Relaxed structures: Ir(001) on Sr-ended SrHfO3(101) (orthorhombic perovskite structure)

The metal film is strained to fit the substrate, and the learned potential PET-MAD placed it. DFT then relaxed the substrate's upper half and the film's two nearest planes, with the rest of the film rigid.

The substrate's slab alone (12 Hf, 36 O and 12 Sr atoms), relaxed in r2SCAN+rVV10:
60
Lattice="0 8.1393 0 -8.1563 0 0 0 0 29.5997" pbc="T T F"
O -6.122 2.038 5.5
O -1.865 6.107 5.634
O -4.033 4.129 5.71
O -4.033 8.087 5.711
Hf -6.05 0.064 5.914
Hf -6.05 4.012 5.914
Hf -2.015 4.103 5.939
Hf -2.015 8.111 5.939
O -8.111 0.047 6.132
O -2.011 2.037 6.119
O -8.111 4.029 6.132
O -6.13 6.108 6.062
Sr -4.105 6.106 7.646
Sr -8.143 6.106 7.68
O -5.844 0.319 7.849
Sr -8.049 2.038 7.774
O -5.843 3.756 7.849
Sr -3.907 2.037 7.861
O -2.255 4.36 7.866
O -2.254 7.851 7.866
O -1.764 2.035 9.518
O -5.722 6.105 9.631
O -8.105 4.385 9.659
O -8.106 7.824 9.66
Hf -6.075 0.005 9.916
Hf -1.977 0.008 9.923
Hf -6.074 4.066 9.915
Hf -1.978 4.063 9.923
O -6.416 2.035 10.115
O -4.029 0.301 10.154
O -4.029 3.768 10.154
O -2.215 6.104 10.237
Sr -4.144 6.105 11.825
Sr -0.018 6.105 11.783
O -1.747 0.316 11.934
O -1.747 3.755 11.934
O -6.29 4.372 11.94
O -6.291 7.838 11.941
Sr -3.909 2.035 11.977
Sr -8.016 2.035 12.051
O -5.757 2.035 13.694
O -1.584 6.105 13.735
O -4.02 4.447 13.787
O -4.02 7.763 13.787
Hf -1.986 0.013 14.013
Hf -6.056 4.091 14.028
Hf -1.986 4.058 14.013
Hf -6.056 8.119 14.028
O -8.094 0.373 14.178
O -2.408 2.035 14.175
O -8.094 3.698 14.178
O -6.368 6.105 14.372
Sr -4.003 6.105 15.809
Sr -0.236 6.105 15.838
Sr -4.096 2.036 15.936
O -5.875 0.348 16.026
Sr -7.787 2.035 15.951
O -5.875 3.724 16.026
O -2.112 4.402 16.007
O -2.112 7.808 16.007

The strained film alone (36 Ir atoms), relaxed in r2SCAN+rVV10:
36
Lattice="0 8.1393 0 -8.1563 0 0 0 0 29.5997" pbc="T T F"
Ir -7.812 1.586 18.379
Ir -5.093 1.586 18.379
Ir -2.375 1.586 18.379
Ir -7.812 4.299 18.379
Ir -5.093 4.299 18.379
Ir -2.375 4.299 18.379
Ir -7.812 7.012 18.379
Ir -5.093 7.012 18.379
Ir -2.375 7.012 18.379
Ir -6.452 0.229 20.192
Ir -3.733 0.229 20.192
Ir -1.014 0.229 20.192
Ir -6.452 2.942 20.192
Ir -3.733 2.942 20.192
Ir -1.014 2.942 20.192
Ir -6.452 5.655 20.192
Ir -3.733 5.655 20.192
Ir -1.014 5.655 20.192
Ir -7.811 1.587 22.124
Ir -5.092 1.587 22.124
Ir -2.373 1.587 22.124
Ir -7.811 4.3 22.124
Ir -5.092 4.3 22.124
Ir -2.373 4.3 22.124
Ir -7.811 7.013 22.124
Ir -5.092 7.013 22.124
Ir -2.373 7.013 22.124
Ir -6.451 0.231 24.041
Ir -3.732 0.231 24.041
Ir -1.014 0.231 24.041
Ir -6.451 2.944 24.041
Ir -3.732 2.944 24.041
Ir -1.014 2.944 24.041
Ir -6.451 5.657 24.041
Ir -3.732 5.657 24.041
Ir -1.014 5.657 24.041
